Relaxed structures from a DFT study of interstitial Li at the I2 stacking fault on (0001) in AlN (P63mc)

They can include metastable forms and reference structures, such as a clean host or a free molecule. Learned potentials proposed many of the starting structures, and made any amorphous part.

A guest at one site (Al120LiN120, charge +1), relaxed in r2SCAN:
241
Lattice="9.3213 -5.3817 0 0 10.7633 0 -1.5536 -0.8969 24.9637" pbc="T T T"
N 4.662 -2.695 1.874
N 7.769 -2.694 1.874
N 0.001 -0.004 1.874
N 3.108 -0.004 1.874
N 6.216 -0.004 1.874
N 1.554 2.687 1.874
N 4.662 2.687 1.873
N 7.769 2.687 1.874
N 0.001 5.378 1.874
N 3.108 5.379 1.873
N 6.215 5.378 1.874
N 1.555 8.069 1.874
Al 6.215 -3.592 2.464
Al 1.555 -0.9 2.464
Al 4.662 -0.9 2.464
Al 7.769 -0.901 2.465
Al 0.001 1.79 2.464
Al 3.108 1.79 2.464
Al 6.215 1.79 2.464
Al 1.555 4.481 2.464
Al 4.661 4.481 2.464
Al 7.769 4.481 2.465
Al 0.001 7.172 2.464
Al 3.108 7.172 2.465
N 6.215 -3.591 4.362
N 1.554 -0.9 4.363
N 4.662 -0.9 4.363
N 7.77 -0.901 4.364
N 0.002 1.789 4.363
N 3.108 1.79 4.362
N 6.215 1.789 4.362
N 1.556 4.481 4.362
N 4.661 4.481 4.362
N 7.768 4.481 4.364
N 0.001 7.172 4.362
N 3.108 7.173 4.364
Al 4.663 -2.693 4.948
Al 7.769 -2.696 4.948
Al 0.001 -0.004 4.95
Al 3.108 -0.003 4.948
Al 6.216 -0.004 4.95
Al 1.555 2.687 4.948
Al 4.662 2.687 4.947
Al 7.769 2.686 4.948
Al 0.003 5.379 4.948
Al 3.108 5.379 4.95
Al 6.214 5.379 4.948
Al 1.553 8.07 4.948
N 4.665 -2.691 6.848
N 7.77 -2.698 6.849
N 3.108 -0.003 6.849
N 1.555 2.688 6.849
N 4.662 2.688 6.849
N 7.767 2.684 6.848
N 0.005 5.379 6.848
N 6.211 5.379 6.848
N 1.552 8.073 6.849
N -0.001 -0.005 6.854
N 6.218 -0.005 6.854
N 3.108 5.381 6.854
Al 6.215 -3.591 7.434
Al 1.555 -0.899 7.432
Al 4.661 -0.899 7.432
Al 7.776 -0.904 7.425
Al 0.003 1.791 7.432
Al 3.108 1.791 7.429
Al 6.214 1.791 7.432
Al 1.556 4.48 7.432
Al 4.661 4.48 7.432
Al 7.761 4.477 7.425
Al 0.001 7.172 7.434
Al 3.108 7.181 7.425
N 6.215 -3.591 9.34
N 1.553 -0.892 9.34
N 4.663 -0.892 9.34
N 7.787 -0.91 9.325
N 0.007 1.786 9.34
N 3.108 1.791 9.332
N 6.209 1.786 9.34
N 1.562 4.479 9.34
N 4.654 4.479 9.34
N 7.751 4.471 9.325
N 0.001 7.173 9.339
N 3.108 7.193 9.325
Al 4.664 -2.685 9.92
Al 7.775 -2.7 9.921
Al -0.022 -0.017 9.887
Al 3.108 0.006 9.92
Al 6.239 -0.017 9.887
Al 1.562 2.684 9.92
Al 4.654 2.684 9.92
Al 7.763 2.681 9.921
Al 0.01 5.377 9.921
Al 3.108 5.406 9.887
Al 6.207 5.377 9.921
Al 1.552 8.078 9.92
N 4.668 -2.666 11.837
N 7.79 -2.713 11.837
N -0.079 -0.049 11.804
N 6.295 -0.049 11.804
N 7.748 2.669 11.837
N 0.028 5.37 11.837
N 6.188 5.37 11.837
N 3.108 5.472 11.804
N 1.548 8.097 11.837
N 3.108 0.042 11.862
N 1.594 2.666 11.862
N 4.622 2.666 11.862
Al 7.731 -4.499 12.446
Al 6.244 -1.823 12.446
Al 1.408 0.809 12.38
Al 4.808 0.809 12.38
Al 7.806 0.882 12.446
Al 3.108 3.755 12.38
Al 1.546 6.314 12.446
Al 4.67 6.314 12.446
Al -0.028 8.94 12.446
Al 3.108 -1.781 12.452
Al 0.015 3.577 12.452
Al 6.201 3.577 12.452
Li 3.108 1.791 13.048
N 1.587 0.912 14.321
N 4.63 0.912 14.321
N 3.108 3.547 14.321
N 7.772 -4.49 14.35
N 3.108 -1.794 14.355
N 6.216 -1.794 14.35
N 7.766 0.892 14.35
N 0.003 3.583 14.355
N 6.213 3.583 14.355
N 1.558 6.274 14.35
N 4.659 6.274 14.35
N 0.001 8.97 14.35
Al 6.215 -3.591 14.97
Al 1.557 -0.898 14.963
Al 4.659 -0.898 14.963
Al 7.771 -0.901 14.97
Al 0.004 1.792 14.963
Al 6.212 1.792 14.963
Al 1.555 4.478 14.963
Al 4.661 4.478 14.963
Al 7.766 4.48 14.97
Al 0.001 7.172 14.97
Al 3.108 7.175 14.97
Al 3.108 1.791 15.137
N 6.215 -3.591 16.858
N 1.554 -0.893 16.856
N 4.662 -0.893 16.856
N 7.771 -0.902 16.859
N 0.008 1.787 16.856
N 6.209 1.787 16.856
N 1.561 4.478 16.856
N 4.655 4.478 16.856
N 7.766 4.48 16.859
N 0.001 7.172 16.858
N 3.108 7.175 16.859
N 3.108 1.79 16.95
Al 7.768 -4.489 17.463
Al 3.108 -1.795 17.465
Al 6.216 -1.798 17.463
Al 1.536 0.883 17.502
Al 4.681 0.883 17.502
Al 7.77 0.893 17.463
Al 0.003 3.583 17.465
Al 3.108 3.606 17.502
Al 6.213 3.583 17.465
Al 1.555 6.276 17.463
Al 4.661 6.276 17.463
Al 0 8.966 17.463
N 7.769 -4.488 19.354
N 3.108 -1.796 19.355
N 6.214 -1.798 19.354
N 1.55 0.89 19.378
N 4.667 0.89 19.378
N 7.768 0.894 19.354
N 0.002 3.583 19.355
N 3.108 3.59 19.378
N 6.214 3.583 19.356
N 1.554 6.274 19.354
N 4.662 6.274 19.354
N 0.002 8.966 19.354
Al 6.215 -3.592 19.958
Al 1.554 -0.906 19.969
Al 4.663 -0.906 19.969
Al 7.768 -0.9 19.959
Al -0.004 1.792 19.969
Al 3.108 1.79 19.971
Al 6.22 1.792 19.969
Al 1.55 4.484 19.969
Al 4.666 4.484 19.969
Al 7.769 4.481 19.958
Al 0.001 7.172 19.958
Al 3.108 7.171 19.958
N 6.215 -3.592 21.85
N 1.555 -0.903 21.857
N 4.662 -0.903 21.857
N 7.768 -0.901 21.851
N -0.001 1.791 21.857
N 3.108 1.79 21.859
N 6.217 1.791 21.857
N 1.553 4.482 21.857
N 4.664 4.482 21.857
N 7.769 4.481 21.85
N 0.001 7.172 21.85
N 3.108 7.171 21.85
Al 7.767 -4.489 22.454
Al 3.108 -1.8 22.456
Al 6.216 -1.799 22.453
Al 1.554 0.893 22.455
Al 4.663 0.893 22.455
Al 7.77 0.893 22.454
Al -0.001 3.585 22.456
Al 3.108 3.585 22.455
Al 6.217 3.585 22.456
Al 1.554 6.276 22.453
Al 4.662 6.276 22.454
Al 0 8.965 22.453
N 7.768 -4.489 24.346
N 3.108 -1.798 24.348
N 6.216 -1.798 24.346
N 1.554 0.893 24.347
N 4.662 0.893 24.347
N 7.77 0.893 24.347
N 0.001 3.584 24.348
N 3.108 3.585 24.347
N 6.216 3.584 24.348
N 1.555 6.276 24.346
N 4.662 6.276 24.347
N 0 8.965 24.346
Al 6.215 -3.592 24.942
Al 1.554 -0.901 24.942
Al 4.662 -0.901 24.941
Al 0.001 1.79 24.942
Al 3.108 1.79 24.941
Al 6.216 1.79 24.942
Al -1.553 4.481 24.943
Al 1.554 4.482 24.941
Al 4.662 4.481 24.942
Al 0.001 7.172 24.942
Al 3.108 7.172 24.943
Al -1.553 9.863 24.943

A guest at one site (Al120LiN120, charge +1), relaxed in r2SCAN:
241
Lattice="9.3213 -5.3817 0 0 10.7633 0 -1.5536 -0.8969 24.9637" pbc="T T T"
N 4.665 -2.693 1.868
N 7.773 -2.693 1.871
N 0.004 0 1.871
N 3.11 -0.001 1.87
N 6.219 -0.002 1.868
N 1.557 2.689 1.871
N 4.664 2.689 1.868
N 7.772 2.691 1.868
N 0.004 5.38 1.87
N 3.11 5.38 1.868
N 6.219 5.381 1.87
N 1.557 8.072 1.868
Al 6.219 -3.589 2.457
Al 1.557 -0.898 2.457
Al 4.665 -0.898 2.453
Al 7.772 -0.899 2.457
Al 0.004 1.793 2.46
Al 3.111 1.793 2.457
Al 6.218 1.793 2.453
Al 1.558 4.483 2.457
Al 4.664 4.483 2.453
Al 7.772 4.484 2.457
Al 0.004 7.175 2.453
Al 3.111 7.174 2.453
N 6.219 -3.588 4.359
N 1.556 -0.898 4.359
N 4.664 -0.898 4.352
N 7.771 -0.9 4.359
N 0.004 1.793 4.366
N 3.11 1.794 4.359
N 6.218 1.793 4.352
N 1.558 4.482 4.359
N 4.665 4.483 4.352
N 7.773 4.484 4.359
N 0.004 7.174 4.352
N 3.111 7.174 4.352
Al 4.662 -2.691 4.937
Al 7.771 -2.692 4.945
Al 0.004 -0.002 4.945
Al 3.113 -0.002 4.936
Al 6.216 0 4.937
Al 1.558 2.69 4.945
Al 4.667 2.691 4.937
Al 7.772 2.687 4.937
Al 0.004 5.383 4.936
Al 3.113 5.382 4.937
Al 6.216 5.379 4.936
Al 1.557 8.069 4.937
N 4.661 -2.69 6.838
N 3.115 -0.003 6.838
N 6.215 0.001 6.838
N 4.668 2.691 6.838
N 7.771 2.686 6.838
N 0.004 5.385 6.838
N 3.114 5.383 6.838
N 6.214 5.378 6.838
N 1.558 8.067 6.838
N 7.771 -2.692 6.858
N 0.004 -0.002 6.858
N 1.558 2.69 6.858
Al 6.206 -3.594 7.414
Al 1.568 -0.906 7.414
Al 4.667 -0.9 7.426
Al 7.77 -0.885 7.414
Al 0.004 1.793 7.426
Al 3.123 1.787 7.414
Al 6.218 1.793 7.425
Al 1.559 4.497 7.414
Al 4.662 4.482 7.426
Al 7.761 4.475 7.414
Al 0.004 7.177 7.426
Al 3.111 7.174 7.425
N 6.198 -3.597 9.319
N 1.574 -0.912 9.319
N 4.669 -0.901 9.331
N 7.768 -0.877 9.319
N 3.131 1.785 9.319
N 6.218 1.793 9.329
N 1.561 4.505 9.319
N 4.661 4.481 9.331
N 7.755 4.47 9.319
N 0.004 7.179 9.331
N 3.111 7.174 9.329
N 0.004 1.793 9.356
Al 7.703 -2.653 9.85
Al 0.004 -0.08 9.85
Al 1.626 2.729 9.85
Al 4.654 -2.692 9.922
Al 3.12 -0.006 9.921
Al 6.212 0.008 9.922
Al 4.675 2.69 9.923
Al 7.767 2.68 9.923
Al 0.004 5.39 9.921
Al 3.117 5.39 9.922
Al 6.209 5.375 9.921
Al 1.563 8.062 9.923
Li 0.004 1.793 11.198
N 4.676 -2.701 11.834
N 7.803 -2.71 11.82
N 0.004 0.035 11.82
N 3.136 -0.016 11.836
N 6.232 -0.007 11.834
N 1.526 2.672 11.82
N 4.653 2.68 11.834
N 7.769 2.704 11.834
N 0.004 5.409 11.836
N 3.097 5.375 11.834
N 6.193 5.366 11.836
N 1.56 8.086 11.834
Al 6.225 -1.799 12.446
Al 3.104 3.582 12.446
Al 0.004 8.976 12.446
Al 7.696 -4.53 12.508
Al 3.125 -1.807 12.453
Al 1.633 0.852 12.508
Al 4.682 0.89 12.453
Al 7.768 0.914 12.453
Al 6.204 3.574 12.453
Al 0.004 3.674 12.508
Al 1.561 6.295 12.453
Al 4.647 6.271 12.453
N 6.225 -1.799 14.349
N 3.104 3.582 14.349
N 0.004 8.976 14.349
N 7.764 -4.491 14.375
N 3.114 -1.797 14.355
N 1.565 0.891 14.375
N 4.668 0.894 14.355
N 7.772 0.899 14.355
N 0.004 3.596 14.375
N 6.215 3.585 14.355
N 1.558 6.281 14.355
N 4.662 6.276 14.355
Al 6.207 -3.587 14.984
Al 1.561 -0.909 14.984
Al 4.668 -0.9 14.971
Al 7.764 -0.89 14.984
Al 0.004 1.793 14.978
Al 3.122 1.795 14.984
Al 6.218 1.792 14.975
Al 1.565 4.492 14.984
Al 4.662 4.482 14.971
Al 7.768 4.473 14.984
Al 0.004 7.178 14.971
Al 3.111 7.174 14.975
N 6.216 -3.588 16.867
N 1.558 -0.901 16.867
N 4.666 -0.899 16.86
N 7.77 -0.897 16.867
N 0.004 1.793 16.862
N 3.113 1.793 16.867
N 6.218 1.793 16.863
N 1.559 4.485 16.867
N 4.663 4.483 16.86
N 7.771 4.481 16.867
N 0.004 7.176 16.86
N 3.111 7.174 16.863
Al 7.771 -4.487 17.469
Al 3.113 -1.796 17.469
Al 6.217 -1.795 17.472
Al 1.558 0.895 17.469
Al 4.667 0.894 17.469
Al 7.772 0.898 17.469
Al 0.004 3.587 17.469
Al 3.112 3.587 17.472
Al 6.216 3.585 17.469
Al 1.557 6.28 17.469
Al 4.663 6.276 17.469
Al 0.004 8.967 17.472
N 7.772 -4.486 19.358
N 3.112 -1.795 19.359
N 6.218 -1.795 19.36
N 1.557 0.896 19.358
N 4.665 0.895 19.359
N 7.772 0.896 19.359
N 0.004 3.586 19.358
N 3.111 3.587 19.36
N 6.217 3.586 19.359
N 1.557 6.278 19.359
N 4.664 6.276 19.359
N 0.004 8.968 19.36
Al 6.218 -3.59 19.959
Al 1.558 -0.898 19.959
Al 4.665 -0.898 19.961
Al 7.772 -0.898 19.959
Al 0.004 1.792 19.959
Al 3.111 1.792 19.959
Al 6.218 1.793 19.96
Al 1.557 4.484 19.959
Al 4.665 4.483 19.961
Al 7.771 4.483 19.959
Al 0.004 7.174 19.961
Al 3.111 7.174 19.96
N 6.218 -3.589 21.851
N 1.558 -0.898 21.852
N 4.665 -0.898 21.853
N 7.772 -0.898 21.852
N 0.004 1.792 21.851
N 3.111 1.792 21.852
N 6.218 1.793 21.852
N 1.557 4.483 21.852
N 4.665 4.483 21.852
N 7.772 4.484 21.851
N 0.004 7.174 21.853
N 3.111 7.174 21.852
Al 7.772 -4.486 22.448
Al 3.111 -1.795 22.448
Al 6.218 -1.796 22.448
Al 1.557 0.896 22.448
Al 4.665 0.896 22.448
Al 7.772 0.895 22.448
Al 0.004 3.586 22.448
Al 3.111 3.586 22.448
Al 6.218 3.587 22.448
Al 1.558 6.277 22.448
Al 4.665 6.277 22.448
Al 0.004 8.969 22.448
N 7.772 -4.486 24.343
N 3.111 -1.795 24.343
N 6.218 -1.796 24.343
N 1.557 0.896 24.343
N 4.665 0.896 24.343
N 7.772 0.895 24.343
N 0.004 3.586 24.343
N 3.111 3.587 24.343
N 6.219 3.587 24.343
N 1.558 6.277 24.343
N 4.665 6.277 24.343
N 0.004 8.969 24.343
Al 6.219 -3.589 24.936
Al -1.55 -0.898 24.936
Al 1.557 -0.898 24.935
Al 4.665 -0.899 24.934
Al 0.003 1.792 24.936
Al 3.111 1.792 24.934
Al 6.218 1.793 24.934
Al -1.55 4.483 24.935
Al 1.557 4.483 24.934
Al 4.665 4.484 24.935
Al 0.004 7.175 24.934
Al 3.111 7.174 24.934
